Relaxed structures: amorphous Sb23Ge15Se62

A learned potential made each cell by melting and quenching, and DFT then relaxed it at 0 K.

A cell of the glass, with its volume free (Ge15Sb22Se61), relaxed in r2SCAN+rVV10:
98
Lattice="14.6061 0 0 0 14.6061 0 0 0 14.6061" pbc="T T T"
Se 1.509 2.932 0.308
Sb 8.578 6.785 0.292
Se 11.013 5.848 0.567
Se 2.359 10.031 0.701
Se 13.116 11.638 0.685
Se 2.14 13.599 0.78
Se 4.066 6.385 0.866
Se 0.322 6.658 1.104
Se 8.809 1.923 1.281
Ge 7.349 3.793 1.342
Se 6.169 9.209 1.315
Se 10.018 9.464 1.325
Sb 14.217 13.875 1.387
Ge 2.306 7.803 1.607
Se 5.212 3.002 2.012
Ge 8.011 10.199 2.432
Se 7.859 5.737 2.621
Sb 13.624 10.132 2.71
Se 7.675 12.498 2.769
Ge 2.476 10.669 2.991
Sb 4.536 5.179 3.192
Se 11.057 14.377 3.228
Se 4.414 11.95 3.377
Ge 9.528 1.574 3.518
Se 1.996 4.473 3.614
Ge 10.568 8.956 3.597
Se 11.96 7.14 3.798
Se 0.607 11.887 3.819
Se 2.501 8.451 3.921
Se 0.831 0.837 4.322
Se 10.669 3.454 4.372
Se 11.767 10.854 4.435
Se 8.341 9.059 4.5
Sb 9.384 13.036 4.668
Se 7.955 0.638 5.018
Ge 2.085 2.688 5.179
Se 4.215 1.653 5.435
Sb 2.792 14.124 5.374
Se 6.9 3.782 5.657
Sb 5.011 10.761 5.654
Ge 9.23 3.94 6.187
Ge 12.036 7.702 6.296
Se 9.425 6.321 6.445
Se 14.448 8.761 6.46
Sb 0.698 5.716 6.558
Se 2.613 10.716 6.705
Se 12.786 5.362 6.754
Sb 6.349 6.066 6.822
Se 12.488 0.604 6.885
Se 5.46 12.904 7.11
Se 0.985 3.172 7.198
Se 3.954 5.055 7.331
Sb 13.971 13.32 7.827
Se 2.032 14.315 8.081
Se 9.565 3.03 8.306
Se 8.628 9.02 8.347
Ge 3.412 12.328 8.255
Ge 14.417 8.361 8.751
Se 4.284 8.579 8.816
Sb 7.674 0.733 9.122
Sb 9.282 6.642 9.086
Se 5.197 1.511 9.159
Se 1.005 6.267 9.228
Sb 11.555 1.122 9.262
Se 6.873 5.498 9.287
Sb 3.744 6.157 9.624
Se 12.352 7.5 9.565
Se 0.262 10.481 9.658
Se 12.805 3.311 9.755
Se 13.554 13.943 10.222
Se 7.211 12.933 10.403
Se 11.122 11.222 10.614
Se 3.692 11.939 10.602
Sb 8.652 10.222 10.741
Ge 4.085 9.591 10.918
Se 2.484 3.395 11.248
Sb 5.669 2.91 11.298
Ge 11.749 9.062 11.256
Se 8.169 1.919 11.37
Sb 13.885 2.639 12.034
Se 9.718 8.059 11.996
Se 2.379 8.527 12.208
Se 6.008 8.867 12.169
Sb 0.548 10.407 12.251
Se 13.848 5.294 12.353
Sb 11.194 4.839 12.833
Sb 7.212 13.638 12.86
Sb 1.597 13.965 12.856
Ge 2.6 1.875 13.026
Se 13.277 8.803 13.058
Se 4.954 1.362 13.315
Se 13.712 14.328 13.44
Se 11.755 2.45 13.556
Se 7.444 4.627 13.731
Se 8.539 11.392 13.675
Sb 1.577 5.258 13.8
Se 5.015 12.39 13.765
Ge 6.374 10.49 13.914

A cell of the glass, with its volume free (Ge15Sb24Se63), relaxed in r2SCAN+rVV10:
102
Lattice="14.7064 0 0 0 14.7064 0 0 0 14.7064" pbc="T T T"
Ge 3.37 11.967 0.009
Ge 12.75 6.939 0.056
Sb 13.079 2.876 0.356
Se 2.609 4.006 0.426
Se 10.576 3.411 0.769
Se 5.536 6.264 0.852
Se 11.23 14.096 1.021
Se 1.467 11.15 1.131
Ge 3.29 6.043 1.269
Se 12.012 10.49 1.257
Se 4.849 13.316 1.254
Sb 6.332 11.144 1.415
Se 1.082 0.464 1.535
Ge 10.228 6.629 1.954
Sb 9.928 11.941 2.047
Sb 7.947 1.842 2.159
Se 5.364 2.233 2.332
Se 1.839 7.397 2.284
Se 12.669 7.015 2.368
Se 8.964 8.854 2.456
Se 13.832 3.731 2.672
Ge 2.573 10.044 3.12
Ge 0.596 1.963 3.297
Se 7.998 4.925 3.317
Sb 0.234 13.326 3.257
Se 7.938 14.16 3.294
Se 0.2 9.698 3.818
Sb 5.589 4.116 4.103
Se 2.666 12.952 4.085
Se 2.459 3.157 4.242
Se 10.764 2.101 4.336
Se 11.449 13.153 4.697
Ge 9.689 0.062 4.812
Ge 9.259 9.113 4.756
Se 14.416 0.571 4.968
Sb 1.092 5.27 4.991
Se 11.668 5.351 5.016
Se 11.575 9.4 5.242
Sb 9.406 4.111 5.39
Se 8.112 11.082 5.372
Se 6.566 2.61 6.029
Ge 0.591 9.999 6.097
Se 5.374 13.336 6.083
Se 3.144 6.313 6.214
Se 8.661 7.306 6.236
Se 2.878 10.151 6.66
Sb 10.178 12.04 6.692
Se 14.392 12.077 6.737
Sb 2.336 12.71 6.657
Sb 11.299 7.269 6.755
Sb 4.547 1.203 6.862
Se 9.043 14.408 7.05
Se 0.183 4.204 7.217
Se 14.415 8.07 7.221
Se 12.861 1.186 8.312
Ge 5.923 13.089 8.348
Sb 2.05 5.48 8.432
Se 9.262 3.083 8.771
Se 3.976 3.604 8.794
Se 5.887 0.67 9.061
Se 7.754 11.788 9.105
Se 1.806 0.463 9.308
Sb 8.61 8.234 9.426
Ge 13.955 8.935 9.416
Se 11.736 9.843 9.376
Se 4.188 11.833 9.47
Se 6.843 6.319 9.589
Ge 11.003 1.778 9.703
Se 3.858 8.315 9.955
Ge 14.452 1.35 10.087
Se 10.605 6.604 10.059
Se 0.649 10.7 10.126
Ge 2.696 2.455 10.429
Sb 12.246 13.174 10.504
Se 14.092 6.908 10.63
Se 10.008 14.521 10.567
Ge 9.744 4.478 10.676
Se 0.558 3.466 10.857
Sb 6.205 11.096 11.126
Se 11.803 3.378 11.299
Sb 4 14.057 11.348
Sb 5.562 7.285 11.641
Sb 2.422 9.669 11.687
Se 8.629 9.323 11.86
Se 13.621 0.177 11.978
Sb 11.292 9.177 12.024
Se 3.999 5.317 12.071
Se 8.202 4.034 12.397
Se 6.295 13.358 12.384
Se 3.657 1.823 12.493
Sb 1.003 7.318 12.616
Se 11.245 11.89 12.602
Se 2.194 13.001 12.967
Sb 9.667 2.058 13.418
Se 13.767 5.032 13.748
Se 14.047 8.806 13.935
Sb 5.03 3.952 14.093
Se 10.479 7.137 14.139
Se 4.794 10.086 14.236
Se 7.499 1.064 14.442
Se 8.34 11.741 14.637
Sb 12.932 12.491 14.693

A cell of the glass, with its volume free (Ge15Sb22Se61), relaxed in r2SCAN+rVV10:
98
Lattice="14.4179 0 0 0 14.4179 0 0 0 14.4179" pbc="T T T"
Se 6.932 8.128 0.23
Sb 10.283 8.165 0.281
Se 12.839 8.764 0.387
Se 2.218 10.598 0.431
Sb 1.633 6.889 0.53
Se 6.172 11.847 0.555
Ge 11.886 1.641 0.922
Se 2.155 2.642 1.086
Se 9.914 10.599 1.238
Se 3.937 6.02 1.416
Sb 2.766 13.017 1.363
Sb 13.075 12.937 1.455
Se 5.494 1.283 1.603
Se 12.594 3.798 1.558
Sb 6.416 3.697 1.913
Ge 0.402 3.627 2.317
Sb 7.595 10.546 2.392
Se 11.385 0.115 2.655
Se 8.719 2.757 2.766
Se 0.751 5.942 2.82
Se 0.753 13.456 2.923
Sb 3.431 1.646 3.179
Sb 10.029 7.663 3.27
Se 7.629 6.35 3.401
Se 8.034 12.924 3.373
Se 12.861 8.575 3.732
Se 4.501 11.487 3.814
Ge 8.996 4.606 4.239
Se 1.466 9.692 4.206
Se 4.269 3.85 4.33
Se 11.136 5.597 4.341
Se 0.616 2.498 4.412
Se 12.363 12.372 4.866
Ge 6.297 12.626 4.959
Ge 12.088 10.094 5.394
Ge 3.379 10.186 5.5
Sb 0.272 7.85 5.589
Se 9.734 10.009 5.727
Sb 2.164 4.141 5.814
Se 4.708 8.233 5.797
Se 5.849 0.279 5.938
Sb 12.438 1.566 6.094
Sb 10.047 12.561 6.244
Se 8.601 3.575 6.342
Se 6.854 11.301 6.819
Se 7.696 7.309 6.877
Se 2.943 2.093 7.144
Se 13.284 3.783 7.086
Se 2.916 11.771 7.214
Se 14.247 14.4 7.246
Se 13.345 9.323 7.262
Se 10.771 1.091 8.052
Ge 4.39 7.863 8.121
Sb 5.721 13.366 8.222
Sb 8.483 5.323 8.274
Se 4.699 5.513 8.313
Se 10.892 6.618 8.446
Se 11.218 11.71 8.415
Se 2.04 8.13 8.514
Sb 1.072 1.801 8.889
Sb 8.094 8.929 8.899
Sb 1.462 10.64 9.067
Se 8.129 13.482 9.182
Se 5.645 1.772 9.309
Sb 12.382 13.843 9.279
Sb 12.077 3.92 9.453
Se 5.591 9.372 9.517
Se 14.309 5.267 9.706
Se 2.236 14.124 9.828
Ge 7.453 0.855 10.552
Ge 10.62 7.227 10.747
Se 8.971 2.677 10.771
Sb 5.005 4.61 10.816
Se 8.25 7.241 10.983
Se 11.37 9.467 11.022
Se 2.807 3.298 11.138
Se 3.129 10.82 11.113
Ge 3.939 1.044 11.195
Se 12.892 2.135 11.308
Se 0.6 8.245 11.742
Se 10.54 13.59 11.7
Ge 13.992 6.089 11.878
Ge 10.688 1.511 11.999
Se 8.173 10.833 12.01
Se 4.269 6.846 12.053
Se 13.789 11.745 12.293
Se 11.629 5.774 12.359
Se 6.573 0.098 12.624
Ge 13.172 9.453 12.566
Ge 1.717 11.698 12.801
Sb 5.977 10.005 13.106
Se 2.195 13.932 13.375
Se 0.793 4.889 13.502
Sb 8.522 12.976 13.478
Se 6.856 4.423 13.793
Ge 5.439 6.314 14.036
Se 13.472 0.442 14.123
Se 9.945 2.246 14.111

A cell of the glass, with its volume free (Ge15Sb24Se63), relaxed in r2SCAN+rVV10:
102
Lattice="14.6223 0 0 0 14.6223 0 0 0 14.6223" pbc="T T T"
Se 12.542 12.515 0.053
Ge 6.266 0.799 0.263
Se 0.518 10.041 0.314
Se 1.662 6.169 0.49
Ge 2.274 8.483 0.687
Se 4.708 13.726 0.742
Se 10.137 5.651 0.909
Se 13.38 3.514 1.044
Sb 8.301 8.453 0.964
Se 2.188 2.044 1.161
Sb 4.12 3.845 1.284
Se 9.882 1.715 1.403
Se 5.936 6.506 1.729
Se 6.544 10.216 1.83
Se 6.296 2.438 1.95
Sb 11.712 11.031 2.023
Se 13.331 7.445 2.111
Se 13.216 0.441 2.367
Se 1.806 12.99 2.555
Sb 3.463 0.319 2.709
Ge 11.103 6.793 2.745
Ge 5.26 8.533 2.854
Se 2.95 9.056 2.896
Ge 10.94 0.334 3.006
Se 10.006 12.746 3.04
Se 9.545 8.5 3.272
Se 13.786 11.181 3.496
Se 0.678 4.123 3.606
Se 8.307 4.698 4.047
Ge 6.184 5.772 4.046
Ge 13.992 6.064 3.964
Ge 14.542 13.562 4.018
Se 6.996 14.284 4.227
Se 4.324 4.394 4.592
Se 11.757 5.436 4.598
Sb 5.815 12.175 4.966
Se 10.577 1.391 5.087
Se 5.932 7.916 5.064
Se 1.219 1.036 5.571
Se 0.823 6.915 5.588
Sb 0.016 3.102 5.879
Se 12.215 9.346 5.891
Sb 6.003 2.79 5.953
Sb 9.265 13.942 6.022
Sb 0.227 9.398 6.058
Se 3.988 13.648 6.257
Sb 9.134 4.867 6.549
Se 3.516 9.9 6.642
Se 9.133 7.444 6.855
Se 7.197 11.769 7.162
Se 6.705 4.79 7.515
Ge 11.384 7.831 7.498
Se 7.965 1.003 7.603
Ge 2.781 12.007 7.561
Se 0.515 12.621 7.621
Se 4.269 2.009 7.75
Se 12.492 5.833 8.14
Se 11.209 13.562 8.156
Sb 6.18 13.869 8.428
Se 1.657 4.676 8.585
Se 0.404 8.821 8.609
Se 6.78 9.074 8.839
Ge 4.469 9.649 8.841
Sb 13.544 10.847 9.031
Sb 4.037 3.978 9.403
Se 13.07 2.296 9.582
Se 11.167 8.894 9.682
Se 3.766 11.759 9.734
Sb 10.062 0.421 9.837
Se 3.627 7.696 9.864
Se 1.86 1.034 10.045
Ge 0.65 3.098 10.031
Se 9.258 5.574 10.149
Sb 6.116 6.849 10.115
Se 8.217 13.057 10.295
Sb 11.691 6.473 10.549
Sb 13.808 14.59 10.638
Se 7.563 2.684 11.266
Se 5 0.247 11.457
Se 14.191 11.257 11.587
Se 0.33 7.393 11.66
Sb 7.904 9.965 11.886
Se 11.393 14.26 11.952
Ge 6.791 13.439 12.206
Se 0.776 3.834 12.327
Sb 8.767 4.603 12.517
Se 5.757 11.321 12.517
Se 11.192 3.524 12.624
Se 6.924 7.678 12.581
Sb 2.145 1.594 12.733
Sb 2.595 6.509 12.66
Sb 11.38 11.288 12.721
Ge 5.87 2.055 12.814
Ge 14.196 9.202 12.924
Se 0.053 0.151 13.156
Se 4.635 4.02 13.268
Se 11.926 8.763 13.427
Se 3.796 8.685 13.559
Se 8.184 14.314 13.955
Sb 12.418 5.338 14.2
Se 9.049 10.739 14.204
Sb 12.077 1.514 14.574

A cell of the glass, with its volume free (Ge15Sb22Se61), relaxed in r2SCAN+rVV10:
98
Lattice="14.3628 0 0 0 14.3628 0 0 0 14.3628" pbc="T T T"
Se 6.388 11.405 0.149
Sb 13.16 6.244 0.443
Sb 1.075 10.321 0.643
Sb 10.8 11.232 0.636
Se 11.686 4.154 0.726
Se 3.005 4.675 0.739
Se 8.521 2.452 0.886
Se 12.962 12.708 0.911
Sb 1.483 14.232 0.945
Se 8.382 6.029 1.004
Sb 7.552 8.638 1.036
Sb 7.878 0.014 1.542
Ge 11.966 0.633 1.465
Se 11.422 7.795 1.593
Se 3.46 10.614 1.683
Sb 2.5 6.997 1.878
Se 3.211 1.128 2.464
Ge 2.33 3.312 2.587
Sb 6.309 5.018 2.555
Se 0.047 9.147 2.73
Se 10.137 13.836 2.69
Se 0.155 5.97 2.82
Se 14.353 3.443 2.976
Sb 10.144 5.933 2.983
Se 13.384 0.984 3.465
Se 5.876 7.346 3.649
Ge 13.001 12.734 3.649
Se 7.541 11.279 3.72
Se 6.846 0.876 3.839
Se 1.074 12.529 4.073
Se 3.705 4.37 4.248
Se 7.917 4.303 4.456
Se 9.406 7.898 4.535
Ge 1.169 10.25 4.545
Se 11.604 10.733 4.478
Ge 6.616 13.146 4.887
Se 3.26 9.227 4.954
Se 4.351 12.751 5.35
Se 11.31 3.227 5.634
Sb 12.283 8.492 5.586
Sb 7.362 6.648 5.754
Se 2.05 1.019 5.939
Sb 10.312 0.699 6.001
Sb 8.733 10.708 5.981
Se 0.054 9.819 6.623
Sb 3.253 3.447 6.68
Se 0.929 4.503 6.688
Sb 2.116 7.786 6.798
Se 7.888 13.066 6.93
Sb 14.166 2.147 7.093
Se 4.458 6.216 7.074
Se 6.757 9.382 7.164
Se 12.179 13.862 7.463
Ge 10.351 3.542 7.755
Se 10.955 8.96 7.805
Sb 4.672 12.205 7.899
Se 8.892 1.701 7.955
Ge 2.483 0.235 8.198
Se 9.408 5.636 8.16
Se 2.077 12.286 8.318
Se 4.792 0.363 8.672
Se 13.857 6.472 8.654
Se 3.003 8.999 8.952
Se 12.145 3.108 9.335
Se 6.375 3.736 9.325
Ge 4.386 7.107 9.286
Se 1.034 1.657 9.383
Ge 12.434 8.165 9.486
Ge 7.906 9.327 9.456
Sb 11.228 14.085 9.914
Se 10.473 11.576 10.09
Se 13.996 9.787 10.198
Ge 12.831 5.172 10.371
Sb 8.198 5.177 10.543
Se 6.359 7.594 10.463
Se 6.795 11.361 10.643
Se 3.214 5.681 10.781
Ge 4.855 4.004 11.114
Se 11.342 6.856 11.218
Ge 12.486 11.262 11.294
Se 13.389 13.448 11.286
Se 9.627 3 11.521
Se 3.388 2.259 11.62
Se 14.212 4.316 12.047
Se 6.756 0.529 12.261
Ge 7.92 11.135 12.692
Ge 7.838 2.514 12.945
Se 6.3 4.413 13.014
Se 8.842 8.975 13.084
Se 12.33 9.951 13.254
Sb 12.667 2.419 13.356
Se 9.525 12.842 13.36
Se 3.264 13.534 13.481
Sb 4.678 1.322 13.657
Sb 4.36 9.965 13.694
Se 0.797 1.935 13.889
Se 1.694 7.991 13.918
Se 5.379 7.653 14.36

A cell of the glass, with its volume free (Ge15Sb24Se63), relaxed in r2SCAN+rVV10:
102
Lattice="14.6164 0 0 0 14.6164 0 0 0 14.6164" pbc="T T T"
Sb 5.999 11.129 0.113
Se 2.951 6.073 0.354
Se 9.073 6.598 0.402
Sb 9.974 9.859 0.35
Sb 7.319 1.132 0.482
Se 12.421 12.642 0.645
Se 2.452 2.388 0.675
Ge 7.124 7.814 0.903
Sb 9.855 12.706 1.037
Se 14.447 7.487 1.079
Ge 13.845 5.222 1.159
Se 13.941 1.425 1.469
Se 1.15 12.825 1.554
Se 11.654 4.466 1.725
Se 3.615 10.204 1.835
Se 6.132 2.866 1.903
Se 4.882 13.96 1.896
Se 5.919 6.192 2.131
Se 11.934 9.582 2.066
Se 7.797 9.716 2.156
Sb 8.214 4.902 2.392
Se 10.335 1.2 2.497
Ge 2.169 2.946 2.969
Ge 0.134 14.417 2.985
Sb 3.165 12.376 3.131
Se 0.315 4.49 3.238
Sb 12.403 2.564 3.333
Se 9.44 12.25 3.571
Se 2.206 7.678 3.65
Sb 4.58 8.651 3.825
Sb 10.59 9.225 4.192
Se 1.716 1.03 4.285
Se 7.586 1.128 4.291
Se 3.86 3.975 4.254
Se 12.122 7.021 4.382
Se 13.333 13.495 4.611
Sb 9.866 14.537 4.736
Se 8.343 6.331 4.77
Ge 14.29 11.162 4.767
Sb 2.343 5.826 5.446
Ge 10.453 5.987 5.727
Se 4.119 10.435 5.714
Se 12.127 10.496 6.036
Se 4.32 13.952 6.099
Ge 6.452 0.361 6.19
Se 11.054 3.744 6.151
Se 4.731 6.57 6.254
Ge 13.505 4.314 6.637
Se 7.722 12.951 6.588
Se 0.91 11.871 6.911
Sb 13.002 8.177 7.079
Sb 3.337 2.022 7.328
Se 14.032 1.974 7.317
Ge 4.254 8.674 7.262
Se 6.013 2.42 7.384
Se 10.637 7.311 7.771
Se 6.338 9.084 8.265
Se 10.052 0.461 8.38
Se 2.503 4.247 8.471
Se 2.262 8.266 8.508
Ge 0.915 10.264 8.609
Sb 4.333 13.125 8.637
Se 7.286 5.416 8.793
Ge 8.438 13.365 8.783
Se 13.381 5.142 9.171
Se 13.428 13.511 9.193
Se 13.477 9.414 9.416
Se 3.079 0.598 9.542
Sb 0.357 2.988 9.504
Se 9.35 11.341 9.517
Sb 10.921 4.001 9.658
Se 6.466 14.08 9.914
Ge 11.648 0.111 10.105
Sb 6.163 3.581 10.27
Sb 6.321 7.323 10.251
Se 1.694 11.654 10.431
Se 8.402 2.317 10.773
Sb 7.27 10.707 10.952
Se 12.197 2.207 11.092
Se 8.502 8.398 11.139
Sb 13.556 12.279 11.525
Se 10.508 5.439 11.804
Se 0.696 7.184 11.808
Se 2.942 3.928 11.946
Se 10.986 13.392 11.966
Sb 2.667 9.919 12.226
Ge 8.766 3.965 12.457
Se 6.67 5.105 12.503
Se 14.607 14.37 12.755
Se 11.917 8.988 12.861
Se 4.196 11.995 12.853
Se 8.031 11.892 13.127
Se 5.481 1.098 13.152
Ge 1.607 5.423 13.17
Ge 14.038 8.38 13.489
Se 14.229 4.166 13.742
Se 5.706 8.682 13.806
Se 0.773 10.352 13.9
Sb 12.333 0.252 13.952
Sb 4.44 3.936 14.274
Se 9.333 2.737 14.371
Sb 3.477 14.487 14.399
